Relaxed structures: F-43m GaSb(110) on P63/m Ba4Ta2O9(0001)

5 cells of GaSb(110) on 4 of Ba4Ta2O9(0001), with [001] along [11-20]; the film is strained by −0.7% and −2.7% in the plane and +0.9% along its normal. The learned potential PET-MAD placed the film on the substrate, for up to three pairs of terminations. DFT then relaxed up to 6 Å on each side of the interface, with the rest of the substrate held and the rest of the film rigid, and the same atoms of each slab alone.

The interface (48 Ba, 55 Ga, 108 O, 55 Sb and 24 Ta atoms), relaxed in r2SCAN+rVV10:
290
Lattice="6.0695 0 0 0 21.0252 0 0 0 61.44" pbc="T T F"
Ba 0.036 10.47 6.737
Ba 0.036 20.983 6.737
O 2.014 10.033 8.053
O 2.014 20.545 8.053
O 5.711 1.758 8.222
O 2.607 7.179 8.248
O 4.799 9.132 8.215
O 5.711 12.27 8.222
O 2.607 17.692 8.248
O 4.799 19.645 8.215
O 1.551 4.026 8.272
O 4.758 4.54 8.303
O 1.551 14.538 8.272
O 4.758 15.053 8.303
Ba 0.042 6.808 8.568
Ba 0.042 17.32 8.568
Ba 3.032 1.915 8.695
Ba 3.032 12.427 8.695
Ta 6.051 3.471 9.078
Ta 3.088 8.76 9.056
Ta 6.051 13.984 9.078
Ta 3.088 19.273 9.056
Ba 3.043 5.264 10.395
Ba 3.043 15.777 10.395
O 1.602 8.309 10.521
O 1.602 18.821 10.521
O 1.175 2.469 10.586
O 4.607 2.931 10.598
O 0.258 5 10.557
O 4.215 7.766 10.551
O 3.35 10.291 10.555
O 1.175 12.982 10.586
O 4.607 13.444 10.598
O 0.258 15.513 10.557
O 4.215 18.278 10.551
O 3.35 20.804 10.555
Ba 6.066 0.001 10.652
Ba 6.066 10.513 10.652
Ta 0 3.504 12.048
Ta 3.035 8.761 12.048
Ta 0 14.017 12.048
Ta 3.035 19.273 12.048
Ba 3.035 1.752 12.496
Ba 0 7.008 12.496
Ba 3.035 12.265 12.496
Ba 0 17.521 12.496
O 5.654 1.862 12.892
O 1.63 3.966 12.892
O 4.855 4.685 12.892
O 2.619 7.118 12.892
O 4.665 9.222 12.892
O 1.82 9.941 12.892
O 5.654 12.374 12.892
O 1.63 14.478 12.892
O 4.855 15.198 12.892
O 2.619 17.631 12.892
O 4.665 19.734 12.892
O 1.82 20.454 12.892
Ba 0 0 14.666
Ba 3.035 5.256 14.666
Ba 0 10.513 14.666
Ba 3.035 15.769 14.666
O 4.249 0.571 16.441
O 1.405 1.291 16.441
O 3.45 3.394 16.441
O 1.214 5.827 16.441
O 4.439 6.547 16.441
O 0.415 8.651 16.441
O 4.249 11.084 16.441
O 1.405 11.803 16.441
O 3.45 13.907 16.441
O 1.214 16.34 16.441
O 4.439 17.06 16.441
O 0.415 19.163 16.441
Ba 0 3.504 16.837
Ba 3.035 8.761 16.837
Ba 0 14.017 16.837
Ba 3.035 19.273 16.837
Ta 3.035 1.752 17.285
Ta 0 7.008 17.285
Ta 3.035 12.265 17.285
Ta 0 17.521 17.285
Ba 0 0 18.771
O 2.745 0.235 18.771
O 4.494 2.26 18.771
O 1.866 2.762 18.771
Ba 3.035 5.256 18.771
O 5.779 5.491 18.771
O 1.459 7.516 18.771
O 4.9 8.018 18.771
Ba 0 10.513 18.771
O 2.745 10.747 18.771
O 4.494 12.772 18.771
O 1.866 13.275 18.771
Ba 3.035 15.769 18.771
O 5.779 16.004 18.771
O 1.459 18.029 18.771
O 4.9 18.531 18.771
Ta 3.035 1.752 20.257
Ta 0 7.008 20.257
Ta 3.035 12.265 20.257
Ta 0 17.521 20.257
Ba 0 3.504 20.704
Ba 3.035 8.761 20.704
Ba 0 14.017 20.704
Ba 3.035 19.273 20.704
O 4.249 0.571 21.101
O 1.405 1.291 21.101
O 3.45 3.394 21.101
O 1.214 5.827 21.101
O 4.439 6.547 21.101
O 0.415 8.651 21.101
O 4.249 11.084 21.101
O 1.405 11.803 21.101
O 3.45 13.907 21.101
O 1.214 16.34 21.101
O 4.439 17.06 21.101
O 0.415 19.163 21.101
Ba 0 0 22.875
Ba 3.035 5.256 22.875
Ba 0 10.513 22.875
Ba 3.035 15.769 22.875
O 5.654 1.862 24.649
O 1.63 3.966 24.649
O 4.855 4.685 24.649
O 2.619 7.118 24.649
O 4.665 9.222 24.649
O 1.82 9.941 24.649
O 5.654 12.374 24.649
O 1.63 14.478 24.649
O 4.855 15.198 24.649
O 2.619 17.631 24.649
O 4.665 19.734 24.649
O 1.82 20.454 24.649
Ba 3.035 1.752 25.046
Ba 0 7.008 25.046
Ba 3.035 12.265 25.046
Ba 0 17.521 25.046
Ta 0.004 3.486 25.469
Ta 3.032 8.771 25.491
Ta 0.001 14.02 25.501
Ta 3.03 19.273 25.488
O 1.593 8.186 26.949
Ba 3.025 15.771 26.938
O 1.554 18.768 26.932
O 1.145 2.519 26.998
O 4.647 3.029 27.029
O 0.329 5.06 26.983
Ba 3.054 5.355 26.95
O 4.236 7.771 26.984
O 3.293 10.276 26.974
O 1.158 13.023 26.998
O 4.622 13.539 27.013
O 0.296 15.566 26.955
O 4.196 18.331 26.991
O 3.29 20.836 26.953
Ba 6.046 21.001 27.043
Ba 6.066 10.546 27.094
Ta 0.024 3.681 28.398
Ta 3.033 8.768 28.476
Ta 0.007 14.051 28.484
Ta 2.978 19.339 28.474
Ba 6.026 17.694 28.848
Ba 3.007 1.646 28.907
Ba 0.028 7.289 28.97
Ba 3.038 12.141 28.973
O 1.683 9.821 29.21
O 1.657 20.451 29.177
O 1.658 3.964 29.317
O 4.905 4.837 29.281
O 2.713 7.067 29.322
O 4.575 9.374 29.323
O 1.713 14.501 29.259
O 4.904 15.316 29.328
O 2.624 17.643 29.289
O 4.518 19.936 29.339
O 5.635 12.484 29.367
O 5.608 2.011 29.451
Ba 3.09 5.238 30.941
Ba 3.004 15.839 30.857
Sb 0.134 1.825 31.378
Sb 0.27 10.345 32.057
Sb 0.243 18.738 32.378
Sb 0.152 14.516 32.504
Sb 0.164 6.09 32.602
Ga 4.82 20.895 32.603
Ga 5.031 8.35 33.127
Ga 4.99 12.301 33.105
Ga 5.42 3.568 33.205
Ga 5.129 16.698 33.423
Sb 2.968 0.118 34.576
Ga 1.196 2.231 34.575
Ga 1.361 10.408 34.577
Sb 3.195 3.986 34.728
Ga 1.516 18.95 34.715
Ga 1.688 6.174 34.757
Sb 3.06 8.393 34.822
Sb 3.021 12.454 34.808
Ga 1.506 14.602 34.792
Sb 3 16.769 34.895
Sb 0.091 6.178 36.911
Sb 0.066 10.408 36.916
Sb 0.018 18.913 36.914
Ga 4.455 20.999 36.859
Sb 0.056 1.987 36.963
Ga 4.573 4.079 36.978
Ga 4.6 8.301 36.981
Ga 4.551 12.477 36.974
Sb 0.021 14.601 36.969
Ga 4.604 16.757 37.003
Ga 1.516 2.017 39.129
Sb 3.065 4.118 39.129
Ga 1.516 6.221 39.129
Sb 3.065 8.323 39.129
Ga 1.516 10.427 39.129
Sb 3.065 12.528 39.129
Ga 1.516 14.632 39.129
Sb 3.065 16.733 39.129
Ga 1.516 18.837 39.129
Sb 3.065 20.938 39.129
Sb 0.03 2.015 41.309
Ga 4.551 4.119 41.309
Sb 0.03 6.221 41.309
Ga 4.551 8.324 41.309
Sb 0.03 10.425 41.309
Ga 4.551 12.529 41.309
Sb 0.03 14.631 41.309
Ga 4.551 16.734 41.309
Sb 0.03 18.836 41.309
Ga 4.551 20.939 41.309
Ga 1.516 2.017 43.488
Sb 3.065 4.118 43.488
Ga 1.516 6.221 43.488
Sb 3.065 8.323 43.488
Ga 1.516 10.427 43.488
Sb 3.065 12.528 43.488
Ga 1.516 14.632 43.488
Sb 3.065 16.733 43.488
Ga 1.516 18.837 43.488
Sb 3.065 20.938 43.488
Sb 0.03 2.015 45.668
Ga 4.551 4.119 45.668
Sb 0.03 6.221 45.668
Ga 4.551 8.324 45.668
Sb 0.03 10.425 45.668
Ga 4.551 12.529 45.668
Sb 0.03 14.631 45.668
Ga 4.551 16.734 45.668
Sb 0.03 18.836 45.668
Ga 4.551 20.939 45.668
Ga 1.516 2.017 47.848
Sb 3.065 4.118 47.847
Ga 1.516 6.221 47.848
Sb 3.065 8.323 47.847
Ga 1.516 10.427 47.848
Sb 3.065 12.528 47.847
Ga 1.516 14.632 47.848
Sb 3.065 16.733 47.847
Ga 1.516 18.837 47.848
Sb 3.065 20.938 47.847
Sb 0.054 2.021 50.048
Ga 4.565 4.124 50.007
Sb 0.054 6.226 50.048
Ga 4.565 8.329 50.007
Sb 0.054 10.431 50.048
Ga 4.565 12.534 50.007
Sb 0.054 14.636 50.048
Ga 4.565 16.739 50.007
Sb 0.054 18.841 50.048
Ga 4.565 20.944 50.007
Sb 3.05 4.129 52.161
Sb 3.05 8.334 52.161
Sb 3.05 12.539 52.161
Sb 3.05 16.744 52.161
Sb 3.05 20.949 52.161
Ga 1.482 2.028 52.307
Ga 1.482 6.233 52.307
Ga 1.482 10.438 52.307
Ga 1.482 14.643 52.307
Ga 1.482 18.848 52.307
Ga 5.014 4.124 53.871
Ga 5.014 8.329 53.871
Ga 5.014 12.534 53.871
Ga 5.014 16.739 53.871
Ga 5.014 20.944 53.871
Sb 0.247 2.021 54.671
Sb 0.247 6.226 54.671
Sb 0.247 10.431 54.671
Sb 0.247 14.636 54.671
Sb 0.247 18.841 54.671

The strained slab of F-43m GaSb(110) alone (55 Ga and 55 Sb atoms), relaxed in r2SCAN+rVV10:
110
Lattice="6.0695 0 0 0 21.0252 0 0 0 35.84" pbc="T T F"
Sb 0.271 2.018 6.739
Sb 0.271 6.225 6.74
Sb 0.273 10.431 6.738
Sb 0.274 14.635 6.737
Sb 0.273 18.838 6.737
Ga 5.032 4.121 7.53
Ga 5.032 8.329 7.53
Ga 5.032 12.533 7.528
Ga 5.032 16.736 7.529
Ga 5.032 20.94 7.529
Ga 1.5 2.021 9.11
Ga 1.5 6.227 9.111
Ga 1.499 10.433 9.11
Ga 1.5 14.637 9.109
Ga 1.499 18.841 9.11
Sb 3.067 4.124 9.244
Sb 3.067 8.33 9.244
Sb 3.068 12.534 9.243
Sb 3.068 16.739 9.243
Sb 3.067 20.944 9.244
Sb 0.07 2.019 11.358
Ga 4.584 4.122 11.409
Sb 0.07 6.224 11.358
Ga 4.583 8.327 11.409
Sb 0.07 10.43 11.358
Ga 4.584 12.532 11.409
Sb 0.07 14.635 11.357
Ga 4.584 16.737 11.409
Sb 0.07 18.84 11.358
Ga 4.584 20.942 11.409
Ga 1.534 2.017 13.563
Sb 3.083 4.118 13.562
Ga 1.534 6.221 13.563
Sb 3.083 8.323 13.562
Ga 1.534 10.427 13.563
Sb 3.083 12.528 13.562
Ga 1.534 14.632 13.563
Sb 3.083 16.733 13.562
Ga 1.534 18.837 13.563
Sb 3.083 20.938 13.562
Sb 0.048 2.015 15.742
Ga 4.569 4.119 15.742
Sb 0.048 6.221 15.742
Ga 4.569 8.324 15.742
Sb 0.048 10.425 15.742
Ga 4.569 12.529 15.742
Sb 0.048 14.631 15.742
Ga 4.569 16.734 15.742
Sb 0.048 18.836 15.742
Ga 4.569 20.939 15.742
Ga 1.534 2.017 17.922
Sb 3.083 4.118 17.922
Ga 1.534 6.221 17.922
Sb 3.083 8.323 17.922
Ga 1.534 10.427 17.922
Sb 3.083 12.528 17.922
Ga 1.534 14.632 17.922
Sb 3.083 16.733 17.922
Ga 1.534 18.837 17.922
Sb 3.083 20.938 17.922
Sb 0.048 2.015 20.101
Ga 4.569 4.119 20.101
Sb 0.048 6.221 20.101
Ga 4.569 8.324 20.101
Sb 0.048 10.425 20.101
Ga 4.569 12.529 20.101
Sb 0.048 14.631 20.101
Ga 4.569 16.734 20.101
Sb 0.048 18.836 20.101
Ga 4.569 20.939 20.101
Ga 1.534 2.017 22.281
Sb 3.083 4.118 22.281
Ga 1.534 6.221 22.281
Sb 3.083 8.323 22.281
Ga 1.534 10.427 22.281
Sb 3.083 12.528 22.281
Ga 1.534 14.632 22.281
Sb 3.083 16.733 22.281
Ga 1.534 18.837 22.281
Sb 3.083 20.938 22.281
Ga 4.582 4.124 24.441
Ga 4.582 8.329 24.441
Ga 4.582 12.534 24.441
Ga 4.582 16.739 24.441
Ga 4.582 20.944 24.441
Sb 0.072 2.021 24.482
Sb 0.072 6.226 24.482
Sb 0.072 10.431 24.482
Sb 0.072 14.636 24.482
Sb 0.072 18.841 24.482
Sb 3.067 4.129 26.595
Sb 3.067 8.334 26.595
Sb 3.067 12.539 26.595
Sb 3.067 16.744 26.595
Sb 3.067 20.949 26.595
Ga 1.5 2.028 26.74
Ga 1.5 6.233 26.74
Ga 1.5 10.438 26.74
Ga 1.5 14.643 26.74
Ga 1.5 18.848 26.74
Ga 5.032 4.124 28.305
Ga 5.032 8.329 28.305
Ga 5.032 12.534 28.305
Ga 5.032 16.739 28.305
Ga 5.032 20.944 28.305
Sb 0.265 2.021 29.104
Sb 0.265 6.226 29.104
Sb 0.265 10.431 29.104
Sb 0.265 14.636 29.104
Sb 0.265 18.841 29.104
